Relaxed surfaces of RaO2 (I4/mmm)

Miller indices refer to the conventional cell with roughly a = 3.9 Å, c = 7.0 Å. A slab's termination, or an adsorbate's site, needn't be the most stable one. Unless it was free, the lattice is the bulk crystal's, which may come from another functional.

A (001) slab (8 O and 4 Ra atoms), relaxed in r2SCAN:
12
Lattice="3.9441 0 0 0 3.9441 0 0 0 27.8736" pbc="T T F"
O 0 0 7.971
Ra 1.972 1.972 8.728
O 0 0 9.467
O 1.972 1.972 11.444
Ra 0 0 12.191
O 1.972 1.972 12.93
O 0 0 14.944
Ra 1.972 1.972 15.683
O 0 0 16.429
O 1.972 1.972 18.406
Ra 0 0 19.145
O 1.972 1.972 19.902

A (110) slab (12 O and 6 Ra atoms), relaxed in r2SCAN:
18
Lattice="4.4668 0 0 -0.9842 4.3571 0 0 0 29.8647" pbc="T T F"
Ra 0 0 8.013
O 2.323 1.713 8.031
O 1.159 2.644 8.031
O 3.886 0.464 10.724
Ra 1.741 2.179 10.747
O -0.404 3.893 10.724
Ra 0 0 13.535
O 2.322 1.715 13.55
O 1.161 2.642 13.55
O 3.886 0.464 16.314
Ra 1.741 2.179 16.33
O -0.404 3.893 16.314
Ra 0 0 19.117
O 2.322 1.715 19.141
O 1.161 2.643 19.141
O 3.885 0.465 21.834
O -0.402 3.892 21.834
Ra 1.741 2.179 21.852

A (323) slab (22 O and 11 Ra atoms), relaxed in r2SCAN:
33
Lattice="7.146 0 0 -2.3189 7.6731 0 0 0 26.1766" pbc="T T F"
Ra 1.774 6.526 8.22
O 0.072 4.738 8.261
O 5.752 1.174 8.436
O 6.491 0.117 9.04
Ra 1.03 2.5 9.052
O 2.962 4.545 9.387
Ra -1.627 5.573 9.981
O 2.511 0.211 10.124
O 3.57 3.456 10.116
O 0.91 6.835 10.878
Ra 4.967 1.386 11.11
O -0.324 3.569 11.289
O 0.416 2.44 11.889
Ra 2.182 4.733 12.127
O 4 6.961 12.299
O 4.742 5.829 12.856
Ra 1.704 0.383 13.088
O 3.492 2.609 13.32
O 4.234 1.477 13.878
Ra -1.093 3.705 14.049
O 0.672 5.999 14.288
O 1.413 4.87 14.888
Ra 3.267 7.052 15.067
O 0.178 1.604 15.298
O 0.897 0.554 16.053
O 4.664 4.983 16.06
Ra 2.715 2.866 16.196
O 5.273 3.893 16.789
O 4.063 0.648 17.137
Ra 0.058 5.938 17.125
O 2.483 7.264 17.741
O 1.017 3.7 17.916
Ra 6.461 1.912 17.956

A (211) slab (18 O and 9 Ra atoms), relaxed in r2SCAN:
27
Lattice="4.4668 0 0 -0.7571 7.1058 0 0 0 30.9467" pbc="T T F"
O 3.078 2.747 8.325
Ra 0.852 4.019 8.527
O 3.119 5.672 9.394
O -0.171 6.413 9.706
Ra 2.791 1.003 10.187
O 0.451 2.517 10.991
O 1.542 3.404 11.399
Ra 3.69 4.939 12.051
O 1.375 6.506 12.769
O 3.287 0.264 13.059
Ra 0.988 1.825 13.734
O 3.133 3.395 14.453
O -0.18 4.246 14.818
Ra 1.968 5.826 15.473
O 0.407 0.299 16.129
O 1.561 1.15 16.494
Ra 3.706 2.721 17.212
O 1.407 4.281 17.887
O 2.562 5.145 18.178
Ra 0.247 6.712 18.896
O 3.152 1.141 19.548
O 4.243 2.028 19.955
Ra 1.903 3.542 20.76
O -0.359 5.239 21.241
O 0.817 5.979 21.553
Ra 3.842 0.527 22.42
O 1.616 1.798 22.621

A (105) slab (20 O and 10 Ra atoms), relaxed in r2SCAN:
30
Lattice="3.9441 0 0 -1.9721 10.4595 0 0 0 27.8467" pbc="T T F"
O 0 0.874 8.023
Ra 1.972 3.139 8.024
O 0 4.644 8.247
O 1.972 7.771 9.284
Ra 0 9.799 9.342
O 0 1.354 9.4
Ra 0 6.015 10.422
O 1.972 3.899 10.657
O 1.972 8.204 10.679
O 1.972 0.227 11.912
Ra 0 2.343 11.953
O 1.972 4.438 12.016
O 0 6.975 13.224
O 1.972 0.715 13.303
Ra 1.972 9.052 13.274
O 0 3.246 14.544
Ra 1.972 5.369 14.572
O 0 7.445 14.622
O 1.972 9.982 15.831
Ra 1.972 1.617 15.894
O 0 3.734 15.934
O 0 0.062 17.19
O 1.972 6.216 17.168
Ra 0 8.405 17.425
O 1.972 2.607 18.447
Ra 0 4.621 18.505
O 1.972 6.649 18.562
O 0 9.776 19.6
Ra 0 0.822 19.823
O 1.972 3.087 19.824

A (105) slab (40 O and 20 Ra atoms), relaxed in r2SCAN:
60
Lattice="3.9441 0 0 0 20.919 0 0 0 29.1624" pbc="T T F"
O 0 0.815 8.022
Ra 1.972 3.09 8.037
O 0 4.612 8.249
O 1.972 7.759 9.322
Ra 0 9.955 9.314
O 0 18.118 9.304
Ra 1.972 20.212 9.348
O 0 1.302 9.402
O 1.972 11.443 9.56
Ra 0 5.99 10.41
O 0 14.535 10.61
O 1.972 3.871 10.651
O 1.972 8.113 10.7
Ra 1.972 16.547 10.662
O 0 18.623 10.703
Ra 1.972 12.78 11.759
O 1.972 0.206 11.916
Ra 0 2.326 11.947
O 1.972 4.415 12.01
O 0 10.652 11.968
O 0 14.976 12.008
O 0 6.98 13.213
O 1.972 17.43 13.231
O 1.972 0.7 13.309
Ra 1.972 9.073 13.273
O 0 11.194 13.322
Ra 0 19.526 13.273
O 0 3.232 14.541
Ra 1.972 5.362 14.556
O 0 7.431 14.612
O 1.972 13.73 14.55
Ra 0 15.8 14.607
O 1.972 17.929 14.622
O 1.972 9.967 15.841
Ra 1.972 1.635 15.89
O 0 3.732 15.931
Ra 0 12.089 15.89
O 1.972 14.181 15.949
O 0 20.461 15.853
O 0 0.036 17.247
O 1.972 6.185 17.155
O 1.972 10.509 17.195
O 0 16.747 17.153
Ra 1.972 18.836 17.215
Ra 0 8.381 17.404
O 1.972 2.539 18.46
Ra 0 4.614 18.5
O 0 13.048 18.463
O 0 17.29 18.512
O 1.972 6.626 18.553
Ra 1.972 15.172 18.752
O 0 9.719 19.603
Ra 0 0.95 19.815
Ra 1.972 11.207 19.848
O 0 13.403 19.841
O 1.972 19.859 19.76
O 1.972 3.043 19.858
O 1.972 16.55 20.913
Ra 0 18.072 21.125
O 1.972 20.346 21.141
